Relaxed structures: amorphous SiO2/HfO2 with an oxide layer of 75% Ti and 25% Pa

Each slab has the added oxide between SiO2 below and HfO2 above. Learned potentials melted, quenched and relaxed it. DFT then relaxed only its middle, for up to 12 steps.

A slab (Hf24O113Pa2Si24Ti6), relaxed in r2SCAN:
169
Lattice="10.5 0 0 0 10.5 0 0 0 29" pbc="T T F"
O 6.931 1.698 5.094
O 6.355 4.455 5.324
O 7.755 9.486 5.318
O 8.863 3.273 5.443
O 6.727 7.056 5.593
Si 7.271 3.165 5.738
O 9.401 7.14 5.681
Si 6.895 0.259 5.896
O 0.881 2.665 5.931
O 5.298 10.439 5.898
O 4.234 6.1 6.008
Si 8.002 7.991 5.98
Si 5.842 5.8 6.139
O 1.516 6.285 6.147
O 3.029 1.208 6.516
O 3.01 3.944 6.538
Si 10.006 3.238 6.58
Si 2.876 5.554 6.732
Si 10.464 6.344 6.687
Si 2.219 2.569 6.85
O 10.113 4.796 7.026
Si 4.367 0.51 7.101
O 7.133 3.147 7.351
O 7.339 0.576 7.454
O 8.03 8.326 7.565
O 6.109 5.636 7.726
O 9.803 2.257 7.899
O 5.075 1.674 8.004
O 10.271 7.116 8.111
O 4.183 9.731 8.063
Si 6.678 1.872 8.221
O 2.779 5.827 8.332
O 1.797 2.549 8.43
Si 8.895 7.682 8.769
Si 0.322 2.38 9.161
Si 6.698 5.812 9.217
O 8.226 6.312 9.281
Si 4.133 9.286 9.62
O 3.562 7.789 9.714
O 6.987 1.868 9.803
O 6.573 4.349 9.782
Si 2.919 6.319 9.855
O 9.244 8.75 9.892
O 0.284 1.021 10.048
O 10.225 3.551 10.159
O 6.008 6.818 10.252
O 5.587 9.307 10.368
O 3.186 10.258 10.511
O 1.479 6.488 10.613
O 3.838 5.281 10.723
Si 6.654 3.128 10.78
Si 6.077 8.049 11.289
O 5.208 3.068 11.505
Si 9.085 8.749 11.488
Si 0.1 0.819 11.645
O 7.932 3.352 11.74
Si 9.549 3.545 11.663
Si 3.991 4.109 11.849
O 7.577 8.35 11.872
O 2.527 3.463 12.039
Si 2.703 9.98 12.035
O 9.439 10.242 11.987
Si 1.199 7.178 12.059
O 10.151 7.756 12.224
O 2.175 8.459 12.173
O 1.475 0.45 12.356
O 10.178 2.197 12.354
O 5.122 7.733 12.541
O 10.011 4.715 12.655
O 3.84 10.154 13.162
O 4.378 4.659 13.35
O 1.586 6.214 13.267
Pa 1.452 4.042 13.836
Ti 4.441 8.633 14.002
O 8.452 6.509 14.252
O 9.83 3.192 14.744
O 2.294 2.527 14.768
Ti 9.203 4.966 14.905
O 5.812 9.22 14.919
Si 4.398 4.916 14.954
Hf 9.133 8.215 15.029
O 3.074 8.016 15.094
O 8.405 10.056 15.058
O 0.708 0.284 15.346
O 2.856 5.323 15.309
O 5.446 6.128 15.285
O 0.316 5.505 15.44
Pa 9.484 1.306 15.823
Ti 1.865 6.904 15.824
O 7.418 1.899 15.933
O 4.68 3.681 15.929
O 0.362 8.085 16.004
Hf 6.151 0.321 16.062
O 4.31 0.862 16.089
Hf 2.322 1.073 16.293
O 8.088 4.823 16.392
O 7.883 7.779 16.444
Ti 6.776 6.187 16.532
O 0.783 2.283 16.998
O 2.142 7.069 17.66
O 6.12 4.776 17.817
O 2.123 10.045 17.753
O 8.98 1.716 17.944
Hf 4.384 3.498 17.896
O 9.511 9.729 17.93
O 6.476 10.099 17.879
O 2.5 4.486 17.953
O 6.215 7.215 18.02
O 2.953 2.028 18.255
Hf 7.795 3.374 18.287
O 9.813 4.126 18.318
O 9.555 7.19 18.331
Hf 0.694 8.53 18.279
O 5.938 2.226 18.451
Ti 1.067 3.395 18.507
Hf 7.843 8.512 18.465
Hf 2.461 0.527 19.533
Hf 2.638 5.983 19.503
Hf 9.498 0.62 19.57
Ti 6.253 0.691 19.556
O 4.359 4.62 19.644
Hf 9.687 5.723 19.649
Hf 5.978 5.977 19.618
O 7.809 4.793 19.721
O 4.482 0.365 19.804
O 0.857 1.999 19.891
O 0.725 9.924 19.85
O 7.809 10.014 19.933
O 1.015 4.749 19.954
O 4.293 7.17 20.039
O 0.994 7.301 19.989
O 7.848 2.07 20.062
O 7.714 7.31 20.098
O 2.603 0.896 21.693
O 6.106 0.897 21.692
O 9.601 0.89 21.69
O 2.598 6.145 21.691
O 6.104 6.147 21.688
O 9.607 6.14 21.689
O 2.604 3.421 21.881
O 6.103 3.423 21.879
O 9.603 3.416 21.885
O 2.604 8.671 21.882
O 6.103 8.673 21.88
O 9.605 8.668 21.882
Hf 0.854 2.302 22.174
Hf 4.353 2.306 22.174
Hf 7.852 2.303 22.175
Hf 0.853 7.551 22.175
Hf 4.352 7.557 22.171
Hf 7.852 7.554 22.169
Hf 2.603 4.889 23.273
Hf 6.104 4.89 23.27
Hf 9.603 4.888 23.273
Hf 2.604 10.138 23.274
Hf 6.104 10.139 23.273
Hf 9.603 10.136 23.273
O 0.851 0.928 23.645
O 4.354 0.93 23.645
O 7.854 0.93 23.649
O 0.851 6.178 23.65
O 4.352 6.181 23.641
O 7.853 6.181 23.641
O 0.855 3.737 23.7
O 4.354 3.74 23.699
O 7.85 3.74 23.7
O 0.854 8.987 23.701
O 4.354 8.989 23.701
O 7.852 8.988 23.696

A slab (Hf24O113Pa2Si24Ti6), relaxed in r2SCAN:
169
Lattice="10.5 0 0 0 10.5 0 0 0 29" pbc="T T F"
O 0.493 5.216 5.048
O 2.573 7.153 5.236
O 10.473 7.84 5.491
O 10.097 2.412 5.652
Si 1.056 6.641 5.673
O 5.292 7.533 5.755
O 3.752 9.564 5.788
O 7.954 8.522 5.901
Si 0.107 3.94 6.04
O 7.368 5.939 6.116
Si 3.743 7.962 6.088
O 5.491 1.182 6.254
Si 6.806 7.455 6.371
Si 9.496 8.738 6.443
O 10.063 10.273 6.378
O 2.925 1.389 6.527
Si 4.159 0.345 6.68
O 1.523 3.655 6.744
O 8.011 1.134 6.788
Si 9.605 1.288 6.76
O 6.892 3.44 6.908
O 9.396 4.462 6.978
Si 7.82 4.749 7.141
Si 6.64 1.864 7.185
O 1.114 6.364 7.265
Si 2.595 2.684 7.418
O 3.906 3.559 7.737
O 3.295 7.754 7.652
O 6.683 7.696 7.983
O 9.544 8.254 8.004
O 5.128 5.672 8.205
O 4.412 10.347 8.216
O 10.08 1.79 8.254
Si 2.109 6.927 8.398
O 7.615 5.301 8.659
O 6.284 1.548 8.751
O 2.072 2.208 8.854
Si 4.027 4.717 8.858
Si 6.416 6.373 8.867
O 2.708 5.622 9.14
O 1.32 7.98 9.315
Si 5.334 0.387 9.429
Si 10.198 7.875 9.432
Si 0.597 2.031 9.46
O 9.881 6.378 10.072
O 6.268 9.696 10.06
O 0.448 3.373 10.335
O 4.533 4.166 10.303
O 6.095 7.015 10.323
O 0.438 0.721 10.383
O 4.301 0.709 10.668
O 9.72 8.59 10.845
Si 5.841 8.46 11.006
O 4.253 8.71 11.528
Si 9.729 7.066 11.578
Si 1.11 3.57 11.821
Si 0.864 0.657 11.941
Si 4.149 4.294 11.896
O 2.522 4.365 11.941
Si 3.68 10.257 11.867
O 2.081 10.083 12.024
O 1.516 2.079 12.351
O 8.358 6.715 12.387
O 4.753 5.697 12.512
O 6.41 8.387 12.512
O 10.38 4.183 12.624
O 4.858 3.111 12.749
O 0.347 6.782 12.687
O 10.067 0.434 12.853
O 7.461 1.227 13.03
O 4.232 0.356 13.268
Ti 4.91 7.248 13.398
Si 8.732 0.491 13.739
Hf 5.711 1.635 13.781
Ti 7.834 7.731 13.845
Ti 10.193 5.452 13.921
O 8.404 9.446 14.1
O 3.577 7.316 14.468
O 8.684 4.497 14.617
O 6.235 7.38 14.764
O 1.024 4.824 14.913
O 9.202 7.028 14.904
O 8.953 1.349 15.149
O 5.927 0.122 15.198
O 1.406 1.882 15.428
O 0.365 9.944 15.528
O 6.186 2.675 15.667
O 1.228 7.526 15.766
O 3.591 2.788 15.971
Hf 8.319 3.271 15.972
Hf 2.973 0.683 16.083
Ti 2.843 7.418 16.236
O 3.647 9.301 16.21
Ti 0.017 0.988 16.345
Hf 9.907 8.334 16.275
Hf 1.573 3.821 16.456
Pa 5.996 9.207 16.642
O 7.935 8.666 16.727
Si 4.982 2.641 16.799
O 2.774 5.557 16.831
O 10.1 2.838 17.06
O 4.628 1.099 17.393
O 7.549 4.251 17.419
O 1.754 0.705 17.587
O 0.325 5.043 17.652
O 9.719 0.143 17.849
O 5.239 7.684 17.859
O 5.088 3.642 18.062
O 10.287 7.571 18.056
O 2.553 7.642 18.205
O 6.791 0.253 18.488
Ti 1.819 5.957 18.498
O 2.086 3.835 18.68
Hf 10.268 3.834 19.255
Hf 7.022 4.031 19.282
O 8.562 2.582 19.439
O 3.4 9.696 19.41
Hf 4.198 7.731 19.549
Pa 8.661 0.336 19.605
Hf 1.779 0.419 19.566
Hf 4.995 0.512 19.571
O 8.611 5.301 19.593
Hf 3.874 3.837 19.735
Hf 9.413 7.135 19.704
O 3.348 1.826 19.839
O 3.254 5.822 19.773
O 8.371 8.857 19.865
O 0.545 2.034 20.075
O 5.896 2.336 20.141
O 5.766 5.369 20.093
O 0.562 5.729 20.092
O 5.646 9.139 20.195
O 0.587 9.432 20.153
O 4.546 0.418 21.746
O 9.797 0.415 21.742
O 4.547 3.921 21.748
O 9.798 3.916 21.738
O 4.546 7.417 21.749
O 9.796 7.415 21.739
O 1.826 0.414 21.945
O 7.076 0.414 21.932
O 1.828 3.913 21.942
O 7.077 3.914 21.933
O 1.827 7.416 21.944
O 7.073 7.412 21.94
Hf 0.714 2.164 22.227
Hf 5.962 2.163 22.223
Hf 0.714 5.664 22.224
Hf 5.959 5.662 22.231
Hf 0.713 9.163 22.227
Hf 5.961 9.164 22.226
Hf 3.301 0.414 23.334
Hf 8.547 0.412 23.324
Hf 3.299 3.914 23.335
Hf 8.55 3.911 23.323
Hf 3.299 7.414 23.335
Hf 8.55 7.41 23.325
O 4.597 2.167 23.7
O 7.403 2.162 23.747
O 9.845 2.167 23.698
O 4.596 5.665 23.71
O 9.845 5.661 23.695
O 4.598 9.166 23.704
O 7.405 9.165 23.748
O 9.846 9.16 23.698
O 2.154 2.164 23.759
O 2.153 5.665 23.755
O 7.404 5.66 23.753
O 2.155 9.165 23.758

A slab (Hf24O113Pa2Si24Ti6), relaxed in r2SCAN:
169
Lattice="10.5 0 0 0 10.5 0 0 0 29" pbc="T T F"
O 1.396 0.926 5.242
O 4.021 1.155 5.284
O 2.792 8.955 5.289
O 6.609 2.054 5.438
O 0.823 3.657 5.548
Si 2.76 0.124 5.703
O 9.337 1.757 5.69
O 4.261 6.503 5.739
O 4.731 3.863 5.813
Si 0.438 2.083 5.933
Si 5.057 2.26 5.97
O 1.676 6.366 6.137
Si 2.963 7.455 6.12
O 9.622 5.495 6.349
Si 7.914 2.068 6.443
Si 0.707 5.04 6.486
Si 5.08 5.308 6.538
O 6.716 5.609 6.55
O 8.079 3.522 7.147
Si 8.201 5.135 7.119
O 2.84 0.066 7.322
O 0.707 1.94 7.515
O 7.493 1.018 7.634
O 5.08 1.998 7.583
O 3.342 8.028 7.597
O 5.368 9.921 7.897
O 1.086 4.467 7.998
O 4.499 5.243 8.067
Si 3.788 9.513 8.09
Si 6.01 0.874 8.312
O 8.447 5.785 8.576
Si 0.792 3.009 8.717
Si 4.11 5.82 9.486
O 2.51 6.037 9.573
O 10.1 2.39 9.668
O 3.642 9.373 9.745
O 9.656 7.862 9.82
O 5.94 1.276 9.878
Si 9.237 6.302 9.873
O 4.943 7.155 9.85
O 1.828 3.45 9.956
O 10.479 5.331 10.089
Si 1.528 5.021 10.376
O 9.96 10.349 10.431
O 4.453 4.685 10.57
Si 4.279 8.288 10.812
Si 10.213 1.36 10.929
Si 9.334 8.966 10.984
O 7.726 9.221 11.045
O 8.266 6.145 11.127
O 3.787 1.101 11.394
Si 5.341 1.531 11.377
O 1.179 1.319 11.594
O 3.195 7.521 11.756
O 5.361 8.811 11.891
O 1.653 5.358 11.956
O 9.161 1.805 12.079
O 5.411 2.967 12.1
Si 4.954 4.504 12.089
O 6.256 0.63 12.334
Si 6.738 9.598 12.258
Si 2.537 1.115 12.402
O 6.226 5.39 12.416
Si 7.787 5.619 12.538
O 9.815 8.487 12.456
Si 2.744 6.279 12.72
O 3.872 5.172 13.105
O 8.536 4.359 13.159
O 2.511 10.195 13.223
O 2.696 2.401 13.419
Ti 8.968 2.624 13.679
O 7.845 6.782 13.677
O 7.525 9.457 13.689
O 2.159 7.04 14.021
O 0.292 3.354 14.193
Ti 9.026 8.156 14.215
O 7.314 2.137 14.307
Ti 1.916 8.839 14.317
Si 1.731 2.737 14.686
O 9.502 1.226 14.899
O 0.167 9.213 14.86
O 10.03 6.383 14.985
O 1.802 1.283 15.466
Pa 7.189 0.563 15.607
O 5.888 4.336 15.628
Ti 0.099 4.879 15.634
O 5.179 9.873 15.618
O 1.99 3.894 15.804
Pa 7.306 5.769 15.816
O 5.14 1.739 15.854
O 8.258 8.328 15.851
O 2.589 9.196 15.908
Ti 0.097 0.238 15.991
O 8.951 4.086 15.994
O 5.759 7.08 16.057
Ti 3.704 0.582 16.168
O 9.108 10.4 16.942
O 7.348 2.055 17.32
Hf 5.313 3.277 17.263
Hf 5.316 8.569 17.267
O 3.398 2.049 17.474
O 0.454 5.072 17.529
O 8.47 6.408 17.508
O 6.829 10.03 17.62
O 0.979 0.017 17.661
O 0.103 2.462 17.72
O 3.828 10.132 17.797
O 3.764 4.547 17.873
O 6.938 4.506 17.924
O 0.147 7.988 17.88
Hf 8.806 3.439 18.033
Hf 1.924 3.513 18.005
Hf 8.629 8.552 18.019
O 3.763 7.558 18.052
Hf 2.012 8.766 18.197
O 6.623 7.782 18.597
O 5.445 2.157 19.106
Hf 7.086 0.827 19.246
Hf 0.087 6.33 19.237
Hf 0.167 1 19.272
Hf 3.57 5.979 19.312
Hf 7.285 6.045 19.329
Hf 3.753 0.982 19.364
O 8.809 2.039 19.481
O 1.921 2.093 19.526
O 1.863 7.269 19.58
O 8.896 10.026 19.598
O 9.023 4.749 19.65
O 1.891 4.763 19.689
O 8.936 7.358 19.749
O 5.412 5.311 19.839
O 2.017 10.017 19.8
O 5.404 10.201 19.849
O 0.174 0.749 21.419
O 3.684 0.749 21.421
O 7.174 0.749 21.422
O 0.178 6 21.419
O 3.682 5.998 21.42
O 7.176 6 21.42
O 0.178 3.469 21.608
O 3.68 3.468 21.61
O 7.183 3.469 21.612
O 0.174 8.72 21.622
O 3.678 8.72 21.619
O 7.172 8.718 21.62
Hf 1.93 4.583 21.897
Hf 5.431 4.586 21.897
Hf 8.93 4.584 21.898
Hf 1.926 9.831 21.903
Hf 5.426 9.836 21.908
Hf 8.923 9.832 21.905
Hf 0.176 1.996 23.002
Hf 3.678 1.997 23.003
Hf 7.178 1.998 23.006
Hf 0.175 7.243 23.008
Hf 3.677 7.244 23.008
Hf 7.173 7.244 23.009
O 1.926 0.697 23.375
O 5.427 0.701 23.384
O 8.924 0.698 23.378
O 1.927 3.139 23.421
O 5.429 3.144 23.423
O 8.931 3.142 23.427
O 1.926 5.944 23.375
O 5.427 5.946 23.378
O 8.927 5.946 23.377
O 1.926 8.387 23.431
O 5.423 8.39 23.437
O 8.922 8.388 23.433

A slab (Hf24O113Pa2Si24Ti6), relaxed in r2SCAN:
169
Lattice="10.5 0 0 0 10.5 0 0 0 29" pbc="T T F"
O 1.267 0.123 5.162
O 2.345 2.781 5.334
O 0.49 7.967 5.267
O 6.557 0.323 5.357
O 9.202 10.196 5.403
O 3.813 0.568 5.474
O 9.549 5.747 5.655
Si 0.176 9.542 5.734
Si 2.338 1.19 5.792
O 1.743 5.409 5.819
O 5.148 8.707 5.763
O 7.135 4.186 5.98
O 4.388 4.452 6.047
Si 5.132 10.328 6.019
Si 0.481 6.482 6.052
O 7.004 6.656 6.076
Si 2.765 4.144 6.189
Si 7.849 10.387 6.287
Si 8.097 5.47 6.356
Si 6.256 7.944 6.694
Si 5.749 4.013 6.871
O 7.51 8.94 6.958
O 0.181 9.492 7.348
O 1.971 1.234 7.375
O 5.652 2.505 7.425
O 7.8 0.941 7.549
O 5.297 0.058 7.645
O 0.517 6.892 7.626
O 2.685 3.723 7.76
O 8.501 5.274 7.931
O 5.387 7.601 8.025
Si 6.307 1.23 8.196
O 5.978 4.854 8.261
Si 0.326 8.301 8.417
Si 2.272 2.344 8.505
O 1.786 8.599 9.081
Si 7.27 5.511 9.19
O 3.387 5.951 9.398
Si 4.784 6.901 9.377
O 3.478 1.65 9.453
O 9.721 8.747 9.496
O 1.063 2.493 9.565
O 7.992 7.001 9.583
O 6.535 1.533 9.736
O 5.919 6.164 10.228
Si 8.331 8.402 10.239
O 4.224 8.198 10.252
O 7.104 9.527 10.288
O 7.74 4.398 10.375
Si 2.643 8.547 10.422
Si 2.618 5.736 10.833
Si 6.632 0.457 10.923
Si 3.505 0.95 10.931
Si 1.25 2.887 11.121
O 1.546 4.508 11.09
O 2.667 10.047 11.091
O 2.024 7.228 11.227
O 5.049 0.601 11.481
O 2.586 2.096 11.786
O 8.801 8.45 11.817
O 7.868 0.933 11.908
O 10.373 2.376 11.863
O 3.811 5.399 11.895
Si 7.734 4.607 11.95
O 8.746 5.775 12.416
Si 8.985 1.9 12.601
O 6.318 4.757 12.805
O 8.159 3.282 12.87
Ti 8.404 7.39 13.161
O 6.596 7.462 13.22
Pa 4.752 6.433 13.377
O 2.618 6.852 13.917
O 9.321 1.322 14.098
O 1.415 1.494 14.217
O 2.761 4.389 14.311
Ti 2.812 2.608 14.599
Ti 6.695 4.074 14.611
O 4.526 2.009 14.743
O 9.38 7.91 14.669
O 0.397 5.284 14.873
Si 1.985 5.729 14.864
O 5.358 5.048 15.065
O 8.147 5.095 15.059
O 4.877 7.731 15.176
Pa 0.097 1.289 15.767
Si 9.599 4.946 15.791
O 6.227 10.237 15.78
O 6.788 2.698 16.012
O 1.064 9.858 16.088
Ti 5.369 1.282 16.201
O 2.063 2.718 16.263
O 9.572 3.396 16.386
O 2.351 6.252 16.371
Hf 10.075 8.414 16.375
Ti 5.113 8.885 16.404
O 3.843 10.28 16.507
O 9.109 10.197 16.617
O 9.539 6.128 16.938
O 4.343 1.967 17.706
Hf 7.706 2.977 17.876
O 3.734 8.058 17.879
O 1.065 8.161 17.942
O 6.346 8.489 17.916
Hf 2.461 9.735 17.873
O 6.609 1.117 17.995
O 3.862 4.727 17.963
O 6.623 4.815 17.966
O 1.499 1.132 18.106
O 8.878 8.164 18.137
Hf 2.635 3.034 18.245
O 1.437 4.728 18.161
Ti 2.755 6.23 18.152
Hf 7.921 10.049 18.361
O 9.107 1.575 18.463
Hf 8.048 6.223 18.494
O 8.921 4.334 18.866
O 4.048 10.106 19.365
Hf 5.206 1.321 19.533
Hf 5.237 4.729 19.511
Hf 5.117 8.283 19.535
Hf 0.163 1.058 19.622
Hf 0.168 4.859 19.648
Hf 10.47 8.197 19.641
O 4.121 6.462 19.693
O 9.359 9.95 19.808
O 3.97 2.999 19.904
O 6.624 2.964 19.868
O 1.114 2.944 19.98
O 1.44 6.531 19.983
O 6.642 6.531 19.988
O 9.4 6.494 19.965
O 1.388 9.865 19.981
O 6.591 9.99 20.046
O 0.236 1.229 21.683
O 5.482 1.234 21.688
O 0.227 4.733 21.687
O 5.479 4.728 21.673
O 0.229 8.223 21.689
O 5.482 8.224 21.682
O 2.76 1.227 21.882
O 8.008 1.231 21.877
O 2.753 4.728 21.875
O 8.006 4.731 21.886
O 2.757 8.226 21.876
O 8.007 8.232 21.889
Hf 1.643 2.978 22.166
Hf 6.892 2.981 22.167
Hf 1.639 6.478 22.17
Hf 6.894 6.48 22.167
Hf 1.644 9.977 22.168
Hf 6.895 9.981 22.172
Hf 4.228 1.228 23.271
Hf 9.479 1.23 23.265
Hf 4.23 4.727 23.258
Hf 9.477 4.73 23.274
Hf 4.228 8.225 23.264
Hf 9.48 8.229 23.276
O 0.272 2.981 23.639
O 5.522 2.985 23.639
O 0.271 6.48 23.648
O 5.521 6.474 23.635
O 0.273 9.98 23.639
O 5.521 9.977 23.64
O 3.081 2.979 23.692
O 8.33 2.978 23.696
O 3.081 6.478 23.691
O 8.329 6.481 23.701
O 3.082 9.976 23.695
O 8.333 9.986 23.7

A slab (Hf24O113Pa2Si24Ti6), relaxed in r2SCAN:
169
Lattice="10.5 0 0 0 10.5 0 0 0 29" pbc="T T F"
O 7.506 3.908 5.05
O 5.923 6.235 5.24
O 10.264 2.8 5.328
Si 8.931 3.667 5.837
Si 6.281 4.722 5.812
O 4.933 3.802 5.883
O 3.517 6.931 5.869
O 5.306 8.948 5.882
O 1.143 0.468 5.958
O 2.437 2.69 5.964
O 9.44 5.187 6.146
Si 5.055 7.336 6.106
O 4.754 1.205 6.176
Si 0.943 2.064 6.243
O 1.452 8.335 6.364
Si 3.985 2.627 6.513
O 1.377 5.684 6.689
Si 4.836 10.209 6.841
Si 2.263 7.018 6.872
Si 1.723 9.815 6.943
O 8.547 2.899 7.219
O 6.855 5.044 7.301
O 3.308 9.922 7.268
Si 10.419 5.594 7.368
O 5.298 7.05 7.693
O 0.447 2.175 7.813
O 3.798 2.827 8.117
O 10.167 6.987 8.144
O 5.816 10.239 8.146
Si 6.586 6.3 8.285
Si 9.658 3 8.398
O 7.691 7.498 8.35
O 1.031 9.946 8.365
O 2.628 7.058 8.453
O 10.247 4.505 8.55
O 6.255 2.207 9.085
Si 9.076 7.543 9.232
Si 5.901 0.646 9.463
Si 4.661 2.582 9.457
O 9.473 9.046 9.64
O 9.239 2.308 9.766
O 6.123 5.879 9.81
Si 0.501 9.585 9.827
O 4.37 1.035 9.955
Si 2.388 7.092 10.039
O 1.387 8.326 10.403
O 1.898 5.634 10.545
O 4.714 3.696 10.591
O 9.021 6.691 10.611
O 6.772 0.039 10.662
O 0.427 0.442 10.717
O 3.862 7.324 10.673
Si 10.335 1.936 10.929
O 1 3.076 10.869
Si 5.335 6.795 10.965
O 6.281 8.062 11.204
Si 1.351 4.508 11.579
Ti 6.152 4.243 11.674
O 7.995 4.681 11.847
Si 6.295 9.549 11.845
Si 9.092 5.917 12.051
O 0.016 5.159 12.212
O 5.399 5.782 12.241
O 9.468 2.098 12.275
O 4.823 9.871 12.41
O 3.524 1.611 12.694
O 2.463 4.147 12.714
O 2.166 9.736 12.689
O 6.48 2.957 12.878
Si 3.522 0.045 13.066
O 7.314 9.474 13.078
Ti 8.282 2.941 13.325
O 8.836 6.815 13.397
Si 2.828 2.803 13.585
O 1.413 2.126 14.054
O 1.177 7.348 14.165
Ti 1.655 9.094 14.348
O 8.95 4.321 14.388
Ti 7.125 8.187 14.373
O 8.345 1.624 14.633
O 3.388 10.214 14.707
O 3.869 3.116 14.778
O 6.819 6.333 14.78
O 3.771 6.272 15.02
O 0.424 10.074 15.178
O 5.61 8.647 15.303
Ti 2.072 6.506 15.547
Pa 9.041 5.951 15.599
O 0.572 5.295 15.718
O 8.319 8.461 15.66
Hf 0.917 1.435 15.799
Ti 5.352 6.302 16.021
Si 8.238 1.98 16.183
O 2.238 8.358 16.18
O 7.534 3.406 16.361
O 1.964 3.024 16.454
O 9.779 2.162 16.778
Hf 4.108 3.021 16.782
O 5.23 4.677 16.774
Pa 4.271 9.488 16.828
O 7.517 0.784 17.003
O 4.769 1.053 16.972
O 10.019 7.613 17.229
O 2.099 0.449 17.276
O 2.326 5.85 17.395
O 7.054 6.398 17.434
O 4.702 7.341 17.471
Hf 8.145 9.283 17.547
Hf 1.003 4.259 17.738
O 9.497 5.034 17.663
O 9.825 10.297 17.748
Hf 1.005 9.154 17.852
Hf 7.1 4.214 18.133
O 6.138 9.331 18.172
O 5.617 2.929 18.477
O 3.083 3.278 18.538
O 2.993 8.758 18.545
Hf 6.194 1.097 18.905
O 0.678 2.681 19.02
O 8.104 2.729 19.01
Hf 6.289 7.126 18.986
Hf 9.607 1.427 19.073
Hf 9.675 6.648 19.06
Hf 2.734 6.816 19.116
Hf 2.495 1.496 19.154
O 8.155 8.062 19.175
O 0.819 7.881 19.354
O 4.329 0.513 19.521
O 0.979 5.425 19.515
O 0.932 0.175 19.597
O 7.939 0.187 19.581
O 7.704 5.566 19.625
O 4.548 5.983 19.581
O 2.658 1.48 21.218
O 6.159 1.484 21.218
O 9.659 1.479 21.219
O 2.657 6.727 21.202
O 6.155 6.731 21.201
O 9.661 6.728 21.205
O 2.658 4.198 21.402
O 6.16 4.202 21.405
O 9.662 4.198 21.4
O 2.657 9.453 21.409
O 6.159 9.456 21.412
O 9.658 9.452 21.409
Hf 0.908 0.067 21.701
Hf 4.408 0.066 21.7
Hf 7.91 0.068 21.702
Hf 0.91 5.315 21.684
Hf 4.408 5.314 21.683
Hf 7.912 5.314 21.681
Hf 2.659 2.73 22.8
Hf 6.16 2.732 22.799
Hf 9.661 2.732 22.799
Hf 2.657 7.973 22.791
Hf 6.158 7.974 22.791
Hf 9.658 7.976 22.792
O 0.912 1.433 23.176
O 4.41 1.432 23.175
O 7.91 1.435 23.177
O 0.909 3.877 23.218
O 4.408 3.875 23.216
O 7.912 3.877 23.215
O 0.911 6.678 23.16
O 4.407 6.677 23.159
O 7.907 6.68 23.155
O 0.906 9.12 23.222
O 4.406 9.118 23.22
O 7.909 9.12 23.224
